Relaxed structures: Zn0.9375Mg0.0625Se/AlP on GaAs0.4375P0.5625(110)

Each layer is strained to the substrate's lattice, and an alloy is one quasirandom cell.

Bulk AlP, strained in its (110) plane (AlP), relaxed in r2SCAN+rVV10:
{"group": "Imm2", "cell": {"a": 3.836, "b": 3.91, "c": 5.53}, "sites": [["Al", "2a", 0, 0, 0.2513], ["P", "2b", 0, 0.5, 0.4987]]}

A superlattice of the two layers (32 Al, 2 Mg, 32 P, 32 Se and 30 Zn atoms), relaxed in r2SCAN:
128
Lattice="7.8206 0 0 0 11.06 0 0 0 31.6907" pbc="T T T"
Zn 0.002 0.076 0.912
Zn 3.908 0.076 0.912
Zn 3.911 5.615 0.916
Zn 7.819 5.615 0.916
Se 1.955 4.117 1.019
Se 5.865 4.111 1.03
Se 1.955 9.633 1.034
Se 5.865 9.639 1.008
Se 0.005 1.308 3.038
Se 3.906 1.308 3.038
Zn 1.955 2.731 3.041
Zn 5.865 8.252 3.025
Zn 5.865 2.727 3.062
Se 0.001 6.826 3.056
Se 3.909 6.826 3.056
Zn 1.955 8.257 3.073
Se 5.865 9.647 5.007
Se 1.955 4.046 5.086
Se 5.865 4.062 5.101
Zn 0.008 5.479 5.087
Zn 3.902 5.479 5.087
Se 1.955 9.601 5.107
Zn 0.011 11.046 5.078
Zn 3.899 11.046 5.078
Se 0 1.295 7.143
Se 3.911 1.295 7.143
Zn 1.955 2.726 7.141
Zn 5.865 2.728 7.147
Se 0.041 6.782 7.143
Se 3.869 6.782 7.143
Zn 1.955 8.252 7.147
Mg 5.865 8.284 7.121
Se 1.955 4.049 9.192
Se 5.865 4.061 9.192
Zn 0.007 5.48 9.198
Zn 3.903 5.48 9.198
Se 1.955 9.591 9.192
Se 5.865 9.635 9.239
Zn 0.01 11.036 9.201
Zn 3.9 11.036 9.201
Se 0.007 1.311 11.237
Se 3.904 1.311 11.237
Zn 1.955 2.73 11.232
Zn 5.865 2.727 11.236
Se 0.001 6.823 11.239
Se 3.909 6.823 11.239
Zn 1.955 8.258 11.239
Zn 5.865 8.252 11.228
Se 5.865 9.633 13.217
Se 1.955 4.025 13.283
Se 5.865 4.044 13.286
Zn 0.01 5.453 13.26
Zn 3.9 5.453 13.26
Se 1.955 9.582 13.288
Zn 0.014 11.031 13.269
Zn 3.897 11.031 13.269
Se -0.001 1.329 15.323
Se 3.911 1.329 15.323
Se 0.058 6.801 15.314
Se 3.852 6.801 15.314
Zn 1.955 2.83 15.439
Zn 5.865 2.834 15.433
Mg 5.865 8.327 15.369
Zn 1.955 8.372 15.436
P 1.955 4.173 17.331
P 5.865 4.189 17.315
P 1.955 9.732 17.315
Al 0.008 5.495 17.37
Al 3.902 5.495 17.37
P 5.865 9.767 17.37
Al 0.001 11.058 17.378
Al 3.91 11.058 17.378
P 0.005 1.452 19.238
P 3.906 1.452 19.238
Al 5.865 2.809 19.232
P 3.912 6.974 19.219
P 7.819 6.974 19.219
Al 1.955 8.339 19.223
Al 5.865 8.349 19.24
Al 1.955 2.811 19.251
Al 3.911 0.039 21.15
Al 7.82 0.039 21.15
Al 3.912 5.578 21.146
Al 7.819 5.577 21.146
P 1.955 9.731 21.149
P 1.955 4.214 21.161
P 5.865 4.207 21.152
P 5.865 9.73 21.168
P 0.001 1.441 23.065
P 3.91 1.441 23.065
Al 1.955 2.81 23.072
Al 5.865 2.809 23.069
P 0 6.972 23.066
P 3.911 6.972 23.066
Al 1.955 8.339 23.069
Al 5.865 8.339 23.081
Al 0 0.045 24.984
Al 3.91 0.045 24.984
P 1.955 4.206 24.99
P 5.865 4.206 24.988
Al 0 5.574 24.983
Al 3.91 5.574 24.983
P 1.955 9.736 24.988
P 5.865 9.738 24.993
P 0 1.442 26.899
P 3.91 1.442 26.899
Al 1.955 2.81 26.906
Al 5.865 2.81 26.906
P 0 6.971 26.899
P 3.91 6.971 26.899
Al 1.955 8.34 26.906
Al 5.865 8.339 26.906
Al 0 0.051 28.821
Al 3.91 0.051 28.821
P 1.955 4.214 28.824
P 5.865 4.214 28.827
Al 0 5.579 28.821
Al 3.91 5.579 28.821
P 1.955 9.745 28.827
P 5.865 9.747 28.821
P 0 1.44 30.73
P 3.91 1.44 30.73
Al 1.955 2.757 30.685
Al 5.865 2.757 30.689
P 0 6.969 30.728
P 3.911 6.969 30.728
Al 1.955 8.286 30.687
Al 5.865 8.286 30.676
